Relaxed structures from a DFT study of the reaction N (adatom) + Si (top layer) → N (top layer) + Si (adatom) (incorporation of an adatom) on clean Si(001)-2×1, strained by −1.5% in its plane

They can include metastable forms and reference structures, such as a clean host or a free molecule. Learned potentials proposed many of the starting structures, and made any amorphous part.

A slab (H32NSi112, net moment 1 μB), relaxed in r2SCAN+rVV10 with the first 64 atoms held:
145
Lattice="15.1441 0 0 0 15.1441 0 0 0 22.5" pbc="T T F"
H 1.893 0.771 6
H 5.679 0.771 6
H 9.465 0.771 6
H 13.251 0.771 6
H 1.893 3.015 6
H 5.679 3.015 6
H 9.465 3.015 6
H 13.251 3.015 6
H 1.893 4.557 6
H 5.679 4.557 6
H 9.465 4.557 6
H 13.251 4.557 6
H 1.893 6.801 6
H 5.679 6.801 6
H 9.465 6.801 6
H 13.251 6.801 6
H 1.893 8.343 6
H 5.679 8.343 6
H 9.465 8.343 6
H 13.251 8.343 6
H 1.893 10.587 6
H 5.679 10.587 6
H 9.465 10.587 6
H 13.251 10.587 6
H 1.893 12.129 6
H 5.679 12.129 6
H 9.465 12.129 6
H 13.251 12.129 6
H 1.893 14.373 6
H 5.679 14.373 6
H 9.465 14.373 6
H 13.251 14.373 6
Si 1.893 1.893 6.98
Si 5.679 1.893 6.98
Si 9.465 1.893 6.98
Si 13.251 1.893 6.98
Si 1.893 5.679 6.98
Si 5.679 5.679 6.98
Si 9.465 5.679 6.98
Si 13.251 5.679 6.98
Si 1.893 9.465 6.98
Si 5.679 9.465 6.98
Si 9.465 9.465 6.98
Si 13.251 9.465 6.98
Si 1.893 13.251 6.98
Si 5.679 13.251 6.98
Si 9.465 13.251 6.98
Si 13.251 13.251 6.98
Si 0 1.893 8.354
Si 3.786 1.893 8.354
Si 7.572 1.893 8.354
Si 11.358 1.893 8.354
Si 0 5.679 8.354
Si 3.786 5.679 8.354
Si 7.572 5.679 8.354
Si 11.358 5.679 8.354
Si 0 9.465 8.354
Si 3.786 9.465 8.354
Si 7.572 9.465 8.354
Si 11.358 9.465 8.354
Si 0 13.251 8.354
Si 3.786 13.251 8.354
Si 7.572 13.251 8.354
Si 11.358 13.251 8.354
Si 3.858 0.004 9.739
Si 7.558 0.006 9.741
Si 15.113 0 9.735
Si 3.816 3.789 9.738
Si 7.5 3.777 9.713
Si 11.386 3.777 9.715
Si 15.089 3.78 9.721
Si 3.817 7.578 9.696
Si 7.541 7.581 9.702
Si 11.444 7.574 9.688
Si 15.141 7.582 9.712
Si 15.067 11.349 9.745
Si 3.822 11.352 9.743
Si 7.526 11.352 9.742
Si 11.383 11.358 9.732
Si 11.393 0.005 9.751
Si 9.508 7.596 10.915
Si 1.917 -0.001 11.001
Si 9.435 3.716 10.957
Si 1.87 3.786 11.003
Si 1.917 7.576 11.008
Si 1.868 11.357 11.004
Si 9.461 11.375 11.028
Si 9.468 0.019 11.069
Si 5.661 7.602 11.126
Si 5.726 0.018 11.228
Si 5.672 3.808 11.217
Si 13.231 3.767 11.184
Si 13.294 7.598 11.151
Si 5.68 11.341 11.232
Si 13.197 11.325 11.242
Si 13.259 15.138 11.216
Si 9.414 5.659 12.142
Si 1.899 1.892 12.346
Si 1.881 5.679 12.349
Si 9.498 9.443 12.307
Si 1.89 13.251 12.348
Si 9.477 1.926 12.433
Si 1.884 9.468 12.355
Si 9.454 13.251 12.392
Si 13.28 5.709 12.517
Si 13.236 1.892 12.646
Si 5.643 5.762 12.57
Si 5.704 9.409 12.636
Si 5.688 13.25 12.636
Si 13.234 13.237 12.641
Si 5.705 1.932 12.663
Si 13.191 9.4 12.679
Si 11.211 5.721 13.588
Si 7.703 5.998 13.671
Si 7.777 9.195 13.817
Si 3.69 1.789 13.898
Si 0.101 2.004 13.889
Si 0.072 5.573 13.879
Si 3.679 5.812 13.891
Si 3.691 9.34 13.895
Si 0.077 9.567 13.895
Si 0.095 13.135 13.897
Si 7.663 13.084 13.936
Si 11.242 13.314 13.932
Si 3.686 13.363 13.892
Si 11.25 1.831 13.972
Si 7.691 2.081 13.998
Si 11.161 9.245 14.002
N 8.241 7.547 14.384
Si 2.798 3.8 14.625
Si 0.976 7.567 14.633
Si 2.805 11.35 14.63
Si 0.989 15.142 14.635
Si 10.338 11.295 14.688
Si 8.563 15.142 14.727
Si 10.744 3.926 14.916
Si 9.953 7.294 14.921
Si 8.266 4.184 15.069
Si 8.131 11.131 15.263
Si 3.204 0.001 15.391
Si 0.577 3.794 15.376
Si 3.184 7.573 15.403
Si 0.588 11.35 15.386
Si 10.775 15.13 15.384
Si 9.751 5.277 16.583

A slab (H32NSi112, net moment 1 μB), relaxed in r2SCAN+rVV10 with the first 64 atoms held:
145
Lattice="15.1441 0 0 0 15.1441 0 0 0 22.5" pbc="T T F"
H 1.893 0.771 6
H 5.679 0.771 6
H 9.465 0.771 6
H 13.251 0.771 6
H 1.893 3.015 6
H 5.679 3.015 6
H 9.465 3.015 6
H 13.251 3.015 6
H 1.893 4.557 6
H 5.679 4.557 6
H 9.465 4.557 6
H 13.251 4.557 6
H 1.893 6.801 6
H 5.679 6.801 6
H 9.465 6.801 6
H 13.251 6.801 6
H 1.893 8.343 6
H 5.679 8.343 6
H 9.465 8.343 6
H 13.251 8.343 6
H 1.893 10.587 6
H 5.679 10.587 6
H 9.465 10.587 6
H 13.251 10.587 6
H 1.893 12.129 6
H 5.679 12.129 6
H 9.465 12.129 6
H 13.251 12.129 6
H 1.893 14.373 6
H 5.679 14.373 6
H 9.465 14.373 6
H 13.251 14.373 6
Si 1.893 1.893 6.98
Si 5.679 1.893 6.98
Si 9.465 1.893 6.98
Si 13.251 1.893 6.98
Si 1.893 5.679 6.98
Si 5.679 5.679 6.98
Si 9.465 5.679 6.98
Si 13.251 5.679 6.98
Si 1.893 9.465 6.98
Si 5.679 9.465 6.98
Si 9.465 9.465 6.98
Si 13.251 9.465 6.98
Si 1.893 13.251 6.98
Si 5.679 13.251 6.98
Si 9.465 13.251 6.98
Si 13.251 13.251 6.98
Si 0 1.893 8.354
Si 3.786 1.893 8.354
Si 7.572 1.893 8.354
Si 11.358 1.893 8.354
Si 0 5.679 8.354
Si 3.786 5.679 8.354
Si 7.572 5.679 8.354
Si 11.358 5.679 8.354
Si 0 9.465 8.354
Si 3.786 9.465 8.354
Si 7.572 9.465 8.354
Si 11.358 9.465 8.354
Si 0 13.251 8.354
Si 3.786 13.251 8.354
Si 7.572 13.251 8.354
Si 11.358 13.251 8.354
Si 15.113 0 9.735
Si 3.822 3.793 9.744
Si 7.526 3.792 9.742
Si 11.383 3.785 9.732
Si 15.067 3.796 9.745
Si 3.817 7.566 9.696
Si 7.541 7.564 9.702
Si 11.443 7.57 9.688
Si 15.14 7.562 9.711
Si 3.817 11.355 9.737
Si 7.5 11.368 9.713
Si 11.386 11.367 9.715
Si 15.089 11.365 9.721
Si 3.858 15.14 9.739
Si 7.558 15.139 9.741
Si 11.393 15.139 9.751
Si 9.508 7.548 10.915
Si 1.917 0.001 11.001
Si 1.867 3.787 11.004
Si 9.461 3.769 11.028
Si 1.916 7.567 11.007
Si 1.871 11.358 11.003
Si 9.435 11.427 10.957
Si 5.661 7.543 11.126
Si 9.468 15.126 11.069
Si 13.259 0.006 11.216
Si 5.68 3.804 11.232
Si 13.198 3.819 11.242
Si 13.294 7.547 11.151
Si 5.672 11.336 11.217
Si 13.231 11.377 11.183
Si 5.726 15.126 11.228
Si 9.415 9.485 12.143
Si 1.89 1.892 12.349
Si 9.498 5.701 12.307
Si 1.881 9.464 12.348
Si 1.899 13.252 12.347
Si 9.455 1.893 12.394
Si 1.883 5.675 12.355
Si 9.477 13.218 12.432
Si 13.28 9.435 12.517
Si 5.688 1.895 12.636
Si 13.234 1.907 12.64
Si 5.705 5.736 12.637
Si 5.643 9.382 12.569
Si 13.236 13.252 12.646
Si 13.192 5.744 12.679
Si 5.704 13.212 12.663
Si 11.211 9.424 13.589
Si 7.703 9.146 13.672
Si 7.777 5.949 13.817
Si 3.686 1.785 13.892
Si 11.243 1.83 13.933
Si 0.095 2.006 13.896
Si 7.663 2.059 13.937
Si 0.077 5.574 13.896
Si 3.69 5.807 13.896
Si 3.679 9.335 13.89
Si 0.072 9.568 13.877
Si 0.101 13.137 13.89
Si 3.69 13.36 13.899
Si 11.162 5.9 14
Si 7.691 13.063 13.997
Si 11.25 13.314 13.971
N 8.242 7.597 14.385
Si 0.989 -0.001 14.635
Si 2.804 3.797 14.631
Si 0.976 7.573 14.632
Si 2.797 11.348 14.624
Si 8.562 0.001 14.728
Si 10.342 3.85 14.69
Si 9.953 7.852 14.921
Si 10.744 11.22 14.917
Si 8.267 10.96 15.068
Si 8.135 4.014 15.26
Si 3.205 0.002 15.392
Si 10.776 0.014 15.385
Si 0.586 3.791 15.387
Si 3.184 7.574 15.402
Si 0.578 11.347 15.376
Si 9.751 9.867 16.583

A slab (H32NSi112, net moment 1 μB), relaxed in r2SCAN+rVV10 with the first 64 atoms held:
145
Lattice="15.1441 0 0 0 15.1441 0 0 0 22.5" pbc="T T F"
H 1.893 0.771 6
H 5.679 0.771 6
H 9.465 0.771 6
H 13.251 0.771 6
H 1.893 3.015 6
H 5.679 3.015 6
H 9.465 3.015 6
H 13.251 3.015 6
H 1.893 4.557 6
H 5.679 4.557 6
H 9.465 4.557 6
H 13.251 4.557 6
H 1.893 6.801 6
H 5.679 6.801 6
H 9.465 6.801 6
H 13.251 6.801 6
H 1.893 8.343 6
H 5.679 8.343 6
H 9.465 8.343 6
H 13.251 8.343 6
H 1.893 10.587 6
H 5.679 10.587 6
H 9.465 10.587 6
H 13.251 10.587 6
H 1.893 12.129 6
H 5.679 12.129 6
H 9.465 12.129 6
H 13.251 12.129 6
H 1.893 14.373 6
H 5.679 14.373 6
H 9.465 14.373 6
H 13.251 14.373 6
Si 1.893 1.893 6.98
Si 5.679 1.893 6.98
Si 9.465 1.893 6.98
Si 13.251 1.893 6.98
Si 1.893 5.679 6.98
Si 5.679 5.679 6.98
Si 9.465 5.679 6.98
Si 13.251 5.679 6.98
Si 1.893 9.465 6.98
Si 5.679 9.465 6.98
Si 9.465 9.465 6.98
Si 13.251 9.465 6.98
Si 1.893 13.251 6.98
Si 5.679 13.251 6.98
Si 9.465 13.251 6.98
Si 13.251 13.251 6.98
Si 0 1.893 8.354
Si 3.786 1.893 8.354
Si 7.572 1.893 8.354
Si 11.358 1.893 8.354
Si 0 5.679 8.354
Si 3.786 5.679 8.354
Si 7.572 5.679 8.354
Si 11.358 5.679 8.354
Si 0 9.465 8.354
Si 3.786 9.465 8.354
Si 7.572 9.465 8.354
Si 11.358 9.465 8.354
Si 0 13.251 8.354
Si 3.786 13.251 8.354
Si 7.572 13.251 8.354
Si 11.358 13.251 8.354
Si 7.553 0.002 9.727
Si 11.406 0 9.74
Si 7.512 3.783 9.725
Si 11.398 3.786 9.735
Si 15.089 3.79 9.742
Si -0.001 7.574 9.729
Si 3.83 7.572 9.71
Si 7.551 7.569 9.701
Si 11.426 7.562 9.678
Si 3.822 11.353 9.74
Si 7.51 11.361 9.719
Si 11.361 11.373 9.701
Si 15.091 11.356 9.725
Si 3.834 15.137 9.745
Si 15.116 15.138 9.739
Si 3.81 3.797 9.755
Si 9.509 7.571 10.929
Si 9.475 0.005 11.028
Si 9.448 3.744 10.987
Si 1.863 3.807 11.044
Si 1.93 7.553 11.03
Si 1.877 11.336 11.013
Si 9.438 11.401 10.989
Si 1.899 15.121 11.041
Si 13.259 7.538 11.138
Si 5.692 7.556 11.14
Si 13.198 11.391 11.148
Si 5.713 0.007 11.202
Si 13.267 0.009 11.216
Si 5.68 3.811 11.227
Si 13.237 3.814 11.235
Si 5.684 11.332 11.218
Si 9.462 5.67 12.237
Si 9.474 9.474 12.237
Si 1.877 1.887 12.363
Si 9.447 1.892 12.387
Si 1.869 5.693 12.421
Si 1.967 9.458 12.368
Si 1.855 13.2 12.395
Si 9.441 13.259 12.378
Si 13.169 9.456 12.46
Si 5.68 1.904 12.63
Si 13.236 1.906 12.644
Si 5.719 5.737 12.634
Si 5.761 9.39 12.599
Si 5.701 13.246 12.61
Si 13.209 13.244 12.63
Si 13.289 5.732 12.666
Si 0.011 9.467 13.655
Si 11.212 5.731 13.814
Si 7.791 5.933 13.81
Si 7.805 9.211 13.805
Si 11.229 9.416 13.816
Si 3.678 1.792 13.888
Si 11.242 1.781 13.93
Si 0.086 2.031 13.917
Si 7.65 2.074 13.935
Si 3.718 5.803 13.9
Si 3.795 9.269 13.886
Si 0.034 13.139 13.948
Si 7.657 13.075 13.933
Si 3.71 13.356 13.879
Si 11.227 13.371 13.924
Si 0.128 5.738 14.006
N 8.343 7.573 14.382
Si 2.813 3.811 14.641
Si 10.323 3.78 14.641
Si 3 11.291 14.598
Si 10.326 11.364 14.628
Si 0.965 0.014 14.664
Si 8.518 0.005 14.691
Si 10.085 7.574 14.794
Si 0.908 7.716 15.113
Si 0.71 11.208 15.163
Si 8.127 4.017 15.282
Si 8.13 11.127 15.28
Si 10.741 0.002 15.409
Si 0.603 3.836 15.374
Si 3.281 7.562 15.42
Si 3.19 15.137 15.363
Si 14.613 9.354 15.986

A slab (H32NSi112, net moment 1 μB), relaxed in r2SCAN+rVV10 with the first 64 atoms held:
145
Lattice="15.1441 0 0 0 15.1441 0 0 0 22.5" pbc="T T F"
H 1.893 0.771 6
H 5.679 0.771 6
H 9.465 0.771 6
H 13.251 0.771 6
H 1.893 3.015 6
H 5.679 3.015 6
H 9.465 3.015 6
H 13.251 3.015 6
H 1.893 4.557 6
H 5.679 4.557 6
H 9.465 4.557 6
H 13.251 4.557 6
H 1.893 6.801 6
H 5.679 6.801 6
H 9.465 6.801 6
H 13.251 6.801 6
H 1.893 8.343 6
H 5.679 8.343 6
H 9.465 8.343 6
H 13.251 8.343 6
H 1.893 10.587 6
H 5.679 10.587 6
H 9.465 10.587 6
H 13.251 10.587 6
H 1.893 12.129 6
H 5.679 12.129 6
H 9.465 12.129 6
H 13.251 12.129 6
H 1.893 14.373 6
H 5.679 14.373 6
H 9.465 14.373 6
H 13.251 14.373 6
Si 1.893 1.893 6.98
Si 5.679 1.893 6.98
Si 9.465 1.893 6.98
Si 13.251 1.893 6.98
Si 1.893 5.679 6.98
Si 5.679 5.679 6.98
Si 9.465 5.679 6.98
Si 13.251 5.679 6.98
Si 1.893 9.465 6.98
Si 5.679 9.465 6.98
Si 9.465 9.465 6.98
Si 13.251 9.465 6.98
Si 1.893 13.251 6.98
Si 5.679 13.251 6.98
Si 9.465 13.251 6.98
Si 13.251 13.251 6.98
Si 0 1.893 8.354
Si 3.786 1.893 8.354
Si 7.572 1.893 8.354
Si 11.358 1.893 8.354
Si 0 5.679 8.354
Si 3.786 5.679 8.354
Si 7.572 5.679 8.354
Si 11.358 5.679 8.354
Si 0 9.465 8.354
Si 3.786 9.465 8.354
Si 7.572 9.465 8.354
Si 11.358 9.465 8.354
Si 0 13.251 8.354
Si 3.786 13.251 8.354
Si 7.572 13.251 8.354
Si 11.358 13.251 8.354
Si 3.814 0 9.732
Si 7.525 0.002 9.737
Si 11.358 0.001 9.735
Si 15.1 0.013 9.707
Si 3.854 3.797 9.735
Si 7.551 3.778 9.73
Si 11.421 3.779 9.731
Si 15.108 3.787 9.743
Si 3.787 7.571 9.712
Si 7.52 7.578 9.725
Si 11.395 7.572 9.709
Si 15.074 7.575 9.733
Si 3.852 11.349 9.73
Si 15.138 11.345 9.718
Si 7.533 11.356 9.718
Si 11.418 11.361 9.717
Si 1.87 0 11.001
Si 9.491 3.684 11.004
Si 1.916 3.789 11.002
Si 1.86 7.573 11.005
Si 9.471 7.584 10.981
Si 1.923 11.358 11.008
Si 9.475 11.404 10.972
Si 13.244 0.042 11.145
Si 9.432 15.124 11.057
Si 5.72 3.821 11.218
Si 13.255 3.782 11.237
Si 5.635 7.585 11.159
Si 13.211 7.584 11.211
Si 5.705 11.332 11.211
Si 13.286 11.328 11.165
Si 5.665 15.14 11.204
Si 9.492 5.625 12.232
Si 1.887 1.895 12.344
Si 9.481 9.521 12.28
Si 9.498 1.843 12.439
Si 1.892 5.68 12.351
Si 1.894 9.463 12.355
Si 9.358 13.227 12.391
Si 1.868 13.255 12.352
Si 13.306 13.265 12.471
Si 5.659 1.914 12.605
Si 13.226 5.703 12.644
Si 5.699 5.754 12.635
Si 5.711 9.411 12.636
Si 5.658 13.231 12.611
Si 13.218 1.877 12.663
Si 13.219 9.469 12.654
Si 11.312 13.252 13.651
Si 7.78 6.003 13.799
Si 7.777 9.29 13.828
Si 0.093 1.777 13.889
Si 7.632 1.924 13.894
Si 3.678 2.013 13.89
Si 3.691 5.59 13.899
Si 11.183 5.56 13.879
Si 0.092 5.797 13.903
Si 0.089 9.352 13.895
Si 3.699 9.578 13.898
Si 11.192 9.654 13.938
Si 7.598 13.034 13.926
Si 3.67 13.138 13.879
Si 0.053 13.365 13.883
Si 11.246 1.862 14.019
N 8.422 7.61 14.358
Si 10.175 7.607 14.412
Si 2.787 0.001 14.623
Si 0.981 3.785 14.633
Si 2.783 7.588 14.643
Si 0.959 11.368 14.624
Si 8.574 3.943 14.71
Si 8.23 15.058 15.01
Si 10.338 11.523 15.142
Si 10.586 14.996 15.129
Si 8.01 11.137 15.336
Si 3.201 3.796 15.385
Si 10.778 3.782 15.385
Si 0.57 7.578 15.403
Si 3.18 11.367 15.382
Si 0.567 15.138 15.382
Si 11.815 13.142 15.983

A slab (H32NSi112, net moment 1 μB), relaxed in r2SCAN+rVV10 with the first 64 atoms held:
145
Lattice="15.1441 0 0 0 15.1441 0 0 0 22.5" pbc="T T F"
H 1.893 0.771 6
H 5.679 0.771 6
H 9.465 0.771 6
H 13.251 0.771 6
H 1.893 3.015 6
H 5.679 3.015 6
H 9.465 3.015 6
H 13.251 3.015 6
H 1.893 4.557 6
H 5.679 4.557 6
H 9.465 4.557 6
H 13.251 4.557 6
H 1.893 6.801 6
H 5.679 6.801 6
H 9.465 6.801 6
H 13.251 6.801 6
H 1.893 8.343 6
H 5.679 8.343 6
H 9.465 8.343 6
H 13.251 8.343 6
H 1.893 10.587 6
H 5.679 10.587 6
H 9.465 10.587 6
H 13.251 10.587 6
H 1.893 12.129 6
H 5.679 12.129 6
H 9.465 12.129 6
H 13.251 12.129 6
H 1.893 14.373 6
H 5.679 14.373 6
H 9.465 14.373 6
H 13.251 14.373 6
Si 1.893 1.893 6.98
Si 5.679 1.893 6.98
Si 9.465 1.893 6.98
Si 13.251 1.893 6.98
Si 1.893 5.679 6.98
Si 5.679 5.679 6.98
Si 9.465 5.679 6.98
Si 13.251 5.679 6.98
Si 1.893 9.465 6.98
Si 5.679 9.465 6.98
Si 9.465 9.465 6.98
Si 13.251 9.465 6.98
Si 1.893 13.251 6.98
Si 5.679 13.251 6.98
Si 9.465 13.251 6.98
Si 13.251 13.251 6.98
Si 0 1.893 8.354
Si 3.786 1.893 8.354
Si 7.572 1.893 8.354
Si 11.358 1.893 8.354
Si 0 5.679 8.354
Si 3.786 5.679 8.354
Si 7.572 5.679 8.354
Si 11.358 5.679 8.354
Si 0 9.465 8.354
Si 3.786 9.465 8.354
Si 7.572 9.465 8.354
Si 11.358 9.465 8.354
Si 0 13.251 8.354
Si 3.786 13.251 8.354
Si 7.572 13.251 8.354
Si 11.358 13.251 8.354
Si 11.402 0.001 9.737
Si 3.823 3.8 9.749
Si 7.508 3.785 9.728
Si 11.383 3.78 9.719
Si 15.099 3.795 9.745
Si 3.818 7.572 9.702
Si 7.562 7.562 9.686
Si 11.436 7.57 9.69
Si 15.13 7.569 9.724
Si 3.813 11.349 9.744
Si 7.518 11.369 9.71
Si 11.374 11.366 9.715
Si 15.08 11.358 9.732
Si 3.843 15.141 9.742
Si 7.539 15.139 9.743
Si 15.129 15.142 9.745
Si 9.508 7.572 10.931
Si 9.445 3.739 10.988
Si 1.887 3.814 11.043
Si 1.911 7.594 11.018
Si 1.862 11.382 11.019
Si 9.439 11.406 10.987
Si 1.924 15.129 11.043
Si 9.472 15.14 11.03
Si 5.696 7.536 11.097
Si 13.262 0.004 11.203
Si 5.677 3.801 11.238
Si 13.219 3.782 11.2
Si 13.271 7.572 11.169
Si 5.693 11.356 11.195
Si 13.204 11.374 11.189
Si 5.694 15.115 11.234
Si 9.456 5.668 12.233
Si 9.435 9.477 12.232
Si 1.899 1.904 12.363
Si 9.448 1.886 12.385
Si 1.924 5.732 12.405
Si 1.821 9.484 12.359
Si 1.913 13.239 12.413
Si 9.44 13.254 12.392
Si 5.781 9.384 12.499
Si 5.68 1.889 12.636
Si 13.237 1.897 12.636
Si 5.73 5.748 12.631
Si 13.228 5.695 12.598
Si 13.193 9.456 12.572
Si 13.227 13.258 12.628
Si 5.641 13.207 12.679
Si 3.77 9.435 13.658
Si 11.195 5.731 13.821
Si 7.789 5.927 13.81
Si 7.763 9.212 13.808
Si 11.176 9.429 13.808
Si 3.691 1.758 13.914
Si 11.244 1.777 13.928
Si 0.101 1.997 13.893
Si 7.654 2.058 13.931
Si 0.063 5.571 13.894
Si 15.141 9.645 13.873
Si 0.072 13.136 13.896
Si 7.64 13.055 13.937
Si 11.24 13.364 13.929
Si 3.755 5.805 13.952
Si 3.648 13.194 13.999
N 8.319 7.572 14.376
Si 10.315 3.773 14.639
Si 0.798 7.629 14.597
Si 10.29 11.378 14.643
Si 0.978 15.126 14.644
Si 2.829 3.781 14.663
Si 8.513 15.126 14.694
Si 10.058 7.581 14.799
Si 2.861 11.212 15.095
Si 3.069 7.718 15.185
Si 8.118 4.006 15.284
Si 8.089 11.116 15.297
Si 0.602 3.79 15.368
Si 0.483 11.363 15.413
Si 3.185 15.097 15.375
Si 10.738 15.142 15.403
Si 4.306 9.593 15.992
